Relaxed structures from a DFT study of antisite disorder in Al3Ni (Pnma); long-range order parameter 0.75, where 1 is ordered and 0 random

They can include metastable forms, forms that only their symmetry keeps from distorting, and reference structures, such as a clean host or a free molecule. Many lattices were held, and may come from another functional. Learned potentials proposed many of the starting structures, and made any amorphous part.

A periodic cell (144 Al and 48 Ni atoms), relaxed in PBEsol with the lattice free:
192
Lattice="13.26 0.0166 -0.017 0.0184 -0.0364 -14.486 0.0184 14.7247 0.0372" pbc="T T T"
Ni 9.016 9.138 -14.422
Ni 0.198 12.93 -14.332
Ni 2.428 1.752 -14.155
Al 6.82 5.317 -14.209
Ni 9.158 1.597 -14.098
Al 6.829 12.858 -14.146
Al 13.154 5.46 -14.036
Al 2.593 9.278 -14.003
Al 4.497 0.485 -13.855
Al 4.529 3.188 -13.897
Al 10.849 3.202 -13.83
Al 10.897 10.493 -13.752
Ni 11.302 0.157 -13.715
Al 10.844 7.737 -13.72
Al 4.766 10.687 -13.704
Al 4.901 7.354 -13.494
Al 7.922 3.234 -12.851
Al 7.858 7.688 -12.905
Al 0.727 0.184 -12.815
Al 7.642 0.404 -12.756
Al 7.89 10.556 -12.787
Al 0.71 10.812 -12.818
Al 1.101 3.196 -12.725
Al 1.058 7.663 -12.724
Al 9.548 13.139 -12.747
Al 3.13 5.431 -12.555
Al 9.825 5.468 -12.571
Al 12.033 12.732 -12.584
Ni 12.386 9.08 -12.501
Ni 5.786 1.849 -12.361
Ni 12.376 1.919 -12.44
Ni 5.924 9.16 -12.375
Al 3.308 12.872 -12.364
Ni 0.784 5.464 -11.77
Ni 7.511 5.504 -11.796
Ni 7.427 12.857 -11.806
Al 10.18 1.358 -11.692
Al 3.36 1.854 -11.728
Ni 0.977 12.835 -11.669
Al 5.584 4.066 -11.537
Al 12.042 4.07 -11.542
Al 3.657 8.954 -11.501
Al 12.069 6.962 -11.438
Al 5.455 14.309 -11.412
Al 5.589 11.309 -11.257
Al 10.551 9.752 -11.098
Ni 12.269 14.412 -10.961
Al 6.106 7.34 -10.895
Al 8.903 7.085 -10.472
Al 2.092 4.024 -10.354
Al 8.854 3.96 -10.437
Al 2.321 11.343 -10.442
Al 2.229 14.351 -10.364
Al 1.908 6.999 -10.291
Al 13.261 9.647 -10.28
Al 8.366 11.227 -10.259
Al 0.073 1.727 -10.209
Al 10.86 12.485 -10.174
Al 8.653 14.196 -10.206
Al 6.688 1.845 -10.109
Ni 10.744 5.514 -10.037
Al 4.201 5.651 -9.965
Ni 4.182 12.868 -9.904
Ni 6.474 9.458 -9.776
Ni 2.488 1.824 -9.475
Ni 2.401 9.199 -9.54
Ni 9.111 1.761 -9.421
Al 13.096 5.382 -9.432
Al 6.788 5.316 -9.311
Ni 9.1 9.185 -9.276
Al 0.075 12.775 -9.265
Al 6.447 12.925 -9.273
Al 11.004 0.25 -9.054
Al 11.022 3.268 -9.118
Al 4.449 0.381 -8.962
Al 4.442 3.21 -8.968
Al 11.004 7.778 -9.011
Al 4.479 10.654 -8.851
Al 4.411 7.972 -8.817
Ni 11.333 10.542 -8.796
Al 7.538 7.75 -8.161
Al 1.434 0.295 -7.919
Al 7.717 0.52 -7.913
Al 7.778 3.243 -7.928
Al 1.454 3.278 -7.888
Al 9.694 5.542 -7.86
Al 1.563 10.725 -7.895
Al 1.724 7.851 -7.758
Al 7.683 10.428 -7.76
Al 12.537 1.865 -7.553
Al 12.707 9.072 -7.569
Al 10.171 12.457 -7.553
Ni 5.763 1.841 -7.484
Al 3.442 12.85 -7.528
Al 3.402 5.59 -7.398
Ni 5.735 9.225 -7.364
Ni 7.468 5.519 -7.007
Al 0.721 5.609 -7.017
Al 7.611 12.878 -7.004
Al 9.908 1.806 -6.878
Al 9.984 9.48 -6.892
Ni 0.997 12.871 -6.934
Al 3.456 1.818 -6.695
Al 5.531 4.098 -6.58
Al 11.774 4.132 -6.59
Al 12.389 11.413 -6.591
Al 12.213 14.204 -6.625
Al 11.694 6.949 -6.537
Al 5.657 7.058 -6.385
Al 3.609 9.288 -6.424
Al 5.492 14.349 -6.442
Al 5.737 11.327 -6.145
Ni 8.887 11.438 -5.691
Al 8.735 7.013 -5.6
Al 8.79 4.088 -5.5
Al 2.232 11.446 -5.379
Al 8.959 14.24 -5.387
Al 2.264 14.312 -5.421
Al 2.16 4.074 -5.314
Al 6.735 1.857 -5.232
Al 2.19 6.974 -5.188
Al 0.077 1.892 -5.083
Ni 4.168 5.528 -5.053
Ni 10.949 12.877 -5.117
Al 0.025 9.093 -5.013
Ni 6.413 9.173 -5.002
Ni 4.208 12.86 -5.047
Ni 10.692 5.498 -4.946
Ni 6.827 13.146 -4.656
Ni 9.103 1.819 -4.575
Ni 9.066 9.185 -4.61
Ni 2.481 1.813 -4.462
Al 13.062 5.54 -4.488
Al 6.547 5.428 -4.381
Ni 2.444 9.219 -4.35
Al 13.248 12.9 -4.44
Al 10.99 10.635 -4.287
Al 4.476 3.241 -4.159
Al 11.043 3.217 -4.159
Al 4.512 0.364 -4.118
Al 11.125 0.367 -4.135
Al 4.546 7.815 -4.089
Al 10.931 7.761 -4.129
Al 4.486 10.63 -4.027
Al 7.618 10.897 -3.621
Al 7.798 0.361 -3.167
Al 7.631 7.841 -3.219
Al 1.079 0.375 -3.088
Al 7.833 3.258 -2.994
Al 1.092 10.661 -3.018
Al 1.152 3.102 -2.917
Al 9.928 12.789 -2.905
Al 3.243 12.911 -2.855
Al 3.423 5.522 -2.753
Al 1.121 7.937 -2.806
Ni 5.804 1.849 -2.686
Ni 12.376 1.814 -2.679
Al 9.793 5.336 -2.71
Ni 12.319 9.218 -2.687
Ni 5.751 9.228 -2.55
Ni 7.449 5.564 -2.207
Al 9.877 9.255 -2.159
Ni 0.861 12.903 -2.24
Al 0.825 5.513 -2.125
Ni 7.597 12.915 -2.127
Al 3.412 9.258 -1.973
Al 3.41 1.747 -1.947
Al 9.983 1.938 -1.905
Al 5.546 4.091 -1.8
Al 5.727 11.459 -1.768
Al 5.692 14.355 -1.785
Al 11.963 3.986 -1.719
Al 5.537 6.982 -1.65
Al 11.862 7.035 -1.734
Al 12.18 11.467 -1.686
Al 12.111 14.322 -1.511
Al 8.812 6.917 -0.813
Al 8.808 11.373 -0.82
Ni 8.74 3.915 -0.731
Al 9.082 14.323 -0.745
Al 2.237 4.009 -0.57
Al 1.93 11.545 -0.628
Al 1.965 14.375 -0.611
Al 6.941 1.995 -0.544
Al 2.354 6.944 -0.544
Al 13.141 1.844 -0.353
Al 13.133 9.12 -0.39
Al 6.663 9.182 -0.385
Ni 4.215 5.455 -0.265
Ni 10.8 5.522 -0.283
Ni 10.798 12.711 -0.257
Al 4.163 12.917 -0.297

A periodic cell (144 Al and 48 Ni atoms), relaxed in PBEsol with the lattice free:
192
Lattice="-6.5354 7.4203 -9.5822 6.6097 -7.3553 -9.5838 -13.2 -7.4372 0.0765" pbc="T T T"
Al -9.732 -5.26 -18.522
Al -7.655 -3.378 -18.244
Al -11.845 -6.965 -17.323
Ni -7.636 -5.581 -17.221
Ni -13.879 -5.539 -17.058
Al -3.49 -1.393 -17.112
Al -5.417 -4.562 -16.89
Ni -5.783 -2.127 -16.944
Al -1.221 -2.978 -16.624
Ni 0.938 -1.743 -16.447
Al -1.007 -0.286 -16.113
Al -7.601 -7.725 -15.908
Al -9.602 -5.577 -15.9
Al -7.508 -3.421 -15.716
Al -4.832 -0.383 -15.131
Al 2.23 -3.245 -14.953
Al -4.622 -2.998 -14.969
Al -10.959 -7.814 -14.867
Al -4.847 -7.532 -14.919
Al -10.84 -3.292 -14.881
Ni -2.502 -1.794 -14.826
Ni -6.888 -5.573 -14.661
Al -13.124 -5.522 -14.726
Ni -8.929 -1.844 -14.634
Ni -8.976 -9.24 -14.52
Ni -4.344 -5.286 -14.525
Al -4.32 2 -14.365
Al -2.253 -4.108 -14.074
Al -0.113 -1.964 -14.047
Ni -10.786 -5.57 -13.861
Al -13.132 -1.814 -13.936
Al -8.751 0.441 -13.816
Al -6.639 -9.177 -13.728
Al -15.256 -3.932 -13.721
Al -6.762 -1.753 -13.673
Al -2.361 0.285 -13.737
Al -8.656 -6.952 -13.594
Al -8.725 -4.136 -13.545
Ni -5.702 3.308 -12.991
Ni -5.744 -7.003 -12.753
Al -3.381 -6.606 -12.753
Al -11.938 0.287 -12.794
Al -5.468 -4.358 -12.615
Al -12.042 -4.046 -12.56
Al -5.741 0.631 -12.603
Al -12.026 -7.106 -12.546
Al 1.284 -4.062 -12.539
Al -3.42 -2.05 -12.482
Al -16.385 -1.72 -12.475
Al -9.972 -1.845 -12.423
Al -9.906 -9.241 -12.274
Al -0.975 -5.574 -12.166
Al -3.462 -9.495 -12.123
Al -14.191 -5.575 -12.089
Ni -7.542 -5.457 -12.031
Ni -7.626 1.89 -11.944
Al -3.609 2.25 -11.763
Al -1.203 -8.067 -11.718
Ni -3.054 -4.434 -11.668
Ni 0.883 -1.849 -11.725
Ni -12.333 -1.89 -11.624
Ni -5.756 -1.664 -11.581
Al -9.993 1.718 -11.618
Ni -5.38 5.591 -11.573
Ni -5.757 -9.317 -11.511
Al -9.89 -5.602 -11.462
Al 3.473 -5.521 -11.549
Ni -7.665 4.484 -11.545
Al -7.732 -10.704 -11.287
Al -7.61 -7.746 -11.288
Al -1.052 -3.167 -11.327
Al -1.122 -0.506 -11.297
Al -14.205 -0.353 -11.347
Al -7.886 -0.435 -11.346
Al -7.608 -3.226 -11.213
Al -14.378 -3.13 -11.158
Al -5.924 3.067 -10.602
Al -4.206 -0.224 -10.486
Al -4.587 -7.562 -10.403
Al -10.994 -0.442 -10.264
Al -10.989 -3.335 -10.177
Al -4.515 -3.173 -10.189
Al -17.388 -0.142 -10.178
Al -11.068 -7.839 -10.117
Al 2.261 -7.685 -10.124
Al 2.172 -3.212 -10.116
Al -16.94 -2.881 -10.065
Al -13.112 1.848 -9.973
Al -6.356 -12.903 -9.932
Al -4.424 -10.535 -9.867
Ni -2.444 -9.126 -9.856
Al -6.528 -5.49 -9.897
Ni -9.021 -9.205 -9.845
Ni -9.053 -1.919 -9.825
Ni -2.43 -1.82 -9.826
Ni -6.489 0.829 -9.773
Al -8.508 2.793 -9.81
Al -13.093 -5.608 -9.746
Al 0.22 -5.616 -9.739
Al -8.867 5.357 -9.708
Al -11.371 4.153 -9.649
Ni -4.177 -5.432 -9.354
Ni -4.03 1.974 -9.39
Al -0.089 -8.501 -9.329
Ni 2.582 -5.433 -9.337
Al -6.227 5.625 -9.255
Al -6.715 -9.179 -9.204
Ni -10.756 -5.562 -9.197
Ni -10.708 1.784 -9.222
Al 4.64 -6.852 -9.141
Al -2.257 -6.844 -9.134
Al -13.082 -1.994 -9.119
Al -0.085 -1.883 -9.089
Al -6.616 -1.654 -9.108
Al -2.169 -4.113 -9.01
Al -8.701 -11.464 -8.904
Al -8.753 -6.937 -8.94
Al -8.769 -4.103 -8.885
Al -15.017 -0.175 -8.869
Al -8.77 0.247 -8.907
Al -2.137 0.429 -8.869
Al -15.197 -4.164 -8.739
Al -12.159 0.259 -7.953
Al -5.028 0.282 -7.907
Al -5.022 3.532 -7.887
Ni 1.282 -7.018 -7.849
Al -5.37 -6.813 -7.766
Al -5.387 -4.069 -7.777
Al -12.015 -7.023 -7.715
Al -11.996 -4.131 -7.686
Al -7.13 1.951 -7.698
Al -5.325 -11.677 -7.63
Al -9.911 -9.236 -7.56
Ni -0.884 -5.54 -7.565
Al 1.258 -4.284 -7.599
Al -3.218 -1.91 -7.551
Al -9.921 -1.82 -7.523
Al -3.056 -9.037 -7.43
Ni -7.417 -5.475 -7.447
Al -16.402 -1.874 -7.38
Ni -13.985 -5.609 -7.292
Al 3.436 -5.814 -7.032
Ni 0.935 -1.854 -6.952
Al -5.634 -9.212 -6.899
Ni -12.249 -1.867 -6.797
Ni -5.609 -1.873 -6.832
Al -9.669 1.607 -6.842
Al -3.132 -5.712 -6.655
Al -9.781 -5.5 -6.704
Al -3.151 1.885 -6.669
Al -7.806 -7.675 -6.565
Al -0.835 -7.738 -6.551
Al -7.776 -10.761 -6.533
Al -0.98 -3.408 -6.467
Al -7.659 -3.226 -6.519
Al -1.006 -0.454 -6.493
Al -7.425 -0.351 -6.469
Al -14.21 -3.289 -6.376
Ni -4.448 -7.679 -5.562
Al -10.98 -7.744 -5.393
Al -4.213 -3.329 -5.401
Al -4.28 -0.393 -5.428
Al -6.35 -5.619 -5.25
Al -11.036 -3.268 -5.281
Al 2.136 -2.986 -5.288
Ni -8.959 -9.184 -5.135
Ni -0.219 -5.766 -5.133
Al -13.069 -5.55 -5.068
Ni -2.316 -1.866 -5.073
Al -6.421 1.925 -5.135
Al -8.999 -1.436 -4.763
Ni -10.676 -5.507 -4.43
Ni -4.083 -5.449 -4.385
Al -6.373 -1.884 -4.374
Ni -4.074 1.837 -4.413
Al -8.673 -6.942 -4.154
Al -8.618 -4.105 -4.174
Al -0.036 -1.92 -4.16
Al -15.317 -4.152 -4.052
Al -1.883 -4.133 -4.055
Al -2.081 0.402 -4.134
Al -11.931 -6.984 -2.953
Al -5.411 -4.072 -2.955
Al -5.325 0.347 -3.005
Al -12.034 -4.152 -2.87
Al -3.284 -1.959 -2.802
Ni -7.351 -5.553 -2.717
Ni -13.977 -5.621 -2.596
Al -9.732 -5.465 -2.045
Ni -5.608 -1.841 -2.028
Al -0.947 -0.468 -1.802
Al -7.645 -3.349 -1.67

A periodic cell (144 Al and 48 Ni atoms), relaxed in PBEsol with the lattice free:
192
Lattice="-6.5224 0.0606 9.6174 -0.0808 14.9048 0.0362 -13.0942 0.0504 -9.6515" pbc="T T T"
Al -13.184 5.454 -9.282
Al -13.226 13.07 -9.106
Al -12.475 7.899 -8.258
Al -11.972 0.404 -7.902
Al -12.017 3.233 -7.788
Al -12.135 10.811 -7.815
Ni -13.971 1.89 -7.531
Ni -14.06 9.435 -7.322
Ni -12.28 13.092 -6.878
Al -9.819 1.838 -6.8
Al -12.321 5.617 -6.829
Al -9.555 9.855 -6.573
Al -14.253 11.674 -6.484
Al -14.207 14.595 -6.457
Al -14.597 3.981 -6.392
Al -14.359 7.279 -6.443
Al -10.869 7.496 -5.827
Al -11.05 14.555 -5.418
Al -10.811 4.084 -5.281
Ni -9.222 5.759 -5.269
Al -13.174 2.066 -5.152
Ni -15.572 5.806 -5.154
Al -11.114 11.719 -5.248
Al -13.063 9.536 -5.063
Ni -15.567 13.089 -5.078
Ni -9.051 13.216 -5.03
Ni -10.755 1.87 -4.521
Ni -10.721 9.419 -4.494
Al -6.67 12.93 -4.476
Al -8.682 0.655 -4.314
Al -13.306 5.457 -4.282
Al -8.785 10.94 -4.228
Al -13.231 12.969 -4.23
Al -14.983 0.283 -4.057
Ni -8.653 3.411 -4.108
Al -15.368 7.95 -4.091
Al -15.294 10.835 -4.127
Ni -15.093 3.634 -4.032
Al -7.29 5.442 -4.047
Al -9.037 7.727 -3.831
Al -5.289 3.527 -3.311
Al -11.99 7.847 -3.193
Al -5.396 0.38 -3.093
Al -12.025 0.484 -3.097
Ni -11.991 11.023 -3.063
Al -11.935 3.338 -2.991
Al -5.469 10.685 -3.026
Al -16.26 5.466 -2.865
Al -10.1 12.994 -2.873
Ni -7.278 1.888 -2.772
Ni -5.472 8.13 -2.803
Ni -13.941 1.906 -2.663
Ni -9.499 5.568 -2.683
Ni -13.998 9.331 -2.715
Ni -7.635 9.398 -2.726
Al -16.251 13.05 -2.724
Ni -5.598 5.621 -2.313
Ni -12.198 5.638 -2.163
Ni -5.751 13.03 -2.165
Al -9.644 2.063 -2.146
Al -10.027 9.602 -2.086
Al -3.292 1.922 -2.037
Al -16.308 9.469 -2.01
Ni -12.336 13.249 -2.008
Al -7.801 14.532 -1.957
Al -16.224 2.076 -1.924
Al -3.343 9.203 -1.927
Al -7.759 11.656 -1.891
Al -14.167 4.16 -1.83
Al -7.592 4.194 -1.757
Al -14.169 7.081 -1.812
Al -7.51 6.991 -1.684
Al -14.072 11.579 -1.725
Al -14.244 14.644 -1.595
Al -10.754 7.072 -0.872
Al -4.437 4.232 -0.702
Al -10.784 4.269 -0.734
Al -4.533 7.048 -0.71
Al -11.135 11.623 -0.717
Al -10.958 14.642 -0.708
Al -6.435 1.939 -0.553
Al -17.306 7.073 -0.649
Al -6.506 9.333 -0.575
Al -4.486 11.591 -0.56
Al -4.452 14.524 -0.623
Al -17.436 14.666 -0.631
Al -17.462 4.182 -0.549
Al -13.02 9.32 -0.508
Al -17.423 11.665 -0.527
Al -13.013 1.975 -0.432
Ni -9.075 13.109 -0.44
Ni -15.46 5.583 -0.338
Ni -2.372 5.664 -0.306
Ni -15.534 13.137 -0.262
Ni -8.906 5.637 -0.163
Ni -2.478 13.022 -0.244
Al -6.755 13.131 0.131
Ni -4.119 1.93 0.219
Ni -10.626 1.956 0.165
Ni -6.308 5.55 0.247
Al -13.029 5.563 0.235
Ni -10.715 9.364 0.227
Ni -17.188 1.944 0.321
Ni -4.229 9.321 0.342
Al -13.13 13.202 0.436
Al -8.653 0.505 0.522
Al -16.97 9.344 0.545
Al -8.73 10.806 0.458
Al -8.637 3.378 0.574
Al -8.687 7.894 0.57
Al -2.113 0.39 0.657
Al -15.206 0.466 0.715
Al -15.159 3.378 0.659
Al -2.172 3.393 0.686
Al -14.875 7.662 0.685
Al -2.257 7.971 0.754
Al -2.211 10.745 0.759
Al -14.879 11.103 0.829
Al -11.939 0.524 1.649
Al -5.462 3.488 1.646
Al -5.56 7.743 1.62
Al -5.485 0.607 1.664
Al -11.974 3.317 1.749
Al -11.976 7.913 1.71
Al -12.166 10.867 1.682
Al -5.535 10.647 1.759
Al -9.92 13.074 1.824
Al -16.275 5.654 1.944
Al -3.324 5.687 1.956
Ni -7.465 9.306 2.027
Ni -13.948 1.901 2.125
Ni -7.398 1.985 2.052
Al -9.885 5.648 2.068
Ni -13.963 9.306 2.061
Al -16.349 13.002 2.14
Al -3.194 13.048 2.06
Al -5.828 13.085 2.509
Al -3.292 1.859 2.557
Al -9.826 9.414 2.55
Ni -5.69 5.631 2.727
Ni -12.196 13.163 2.671
Al -9.78 2.074 2.8
Al -7.732 4.234 2.933
Al -12.392 5.606 2.873
Al -3.362 9.352 2.863
Al -7.726 7.103 3
Al -7.897 11.418 2.986
Al -7.89 14.765 3.027
Al -14.186 14.513 3.081
Al -14.571 4.001 3.243
Ni -14.215 11.602 3.207
Al -14.36 7.329 3.285
Ni -10.837 4.076 3.837
Al -4.312 4.276 4.136
Al -11.196 11.445 4.05
Al -11.13 14.71 4.078
Al -4.494 7.137 4.174
Al -4.418 11.601 4.222
Al -4.306 14.563 4.158
Al -12.987 2.164 4.348
Al -6.569 2.027 4.357
Al -6.557 9.363 4.352
Ni -8.963 5.674 4.525
Al -13.36 9.52 4.454
Al -9.109 13.062 4.549
Al -10.834 8.912 4.881
Al -6.635 5.519 5.004
Ni -10.698 1.896 5.106
Al -3.726 2.013 5.085
Al -11.274 6.304 5.132
Ni -4.206 9.375 5.122
Al -6.547 13.161 5.063
Al -8.863 3.443 5.396
Al -8.777 0.563 5.466
Al -8.482 7.763 5.52
Al -8.842 10.692 5.515
Al -5.399 0.551 6.518
Al -5.434 3.29 6.574
Al -5.44 8.035 6.634
Al -5.474 10.74 6.66
Ni -7.384 1.914 6.843
Ni -7.456 9.39 6.886
Al -9.592 5.715 6.975
Al -9.918 13.007 6.993
Al -5.755 5.645 7.407
Al -5.796 13.106 7.534
Al -7.804 4.01 7.876
Al -7.908 14.663 7.878
Al -7.83 11.444 7.993
Al -7.587 7.441 8.173
Al -6.479 1.891 9.19
Ni -6.846 9.547 9.404
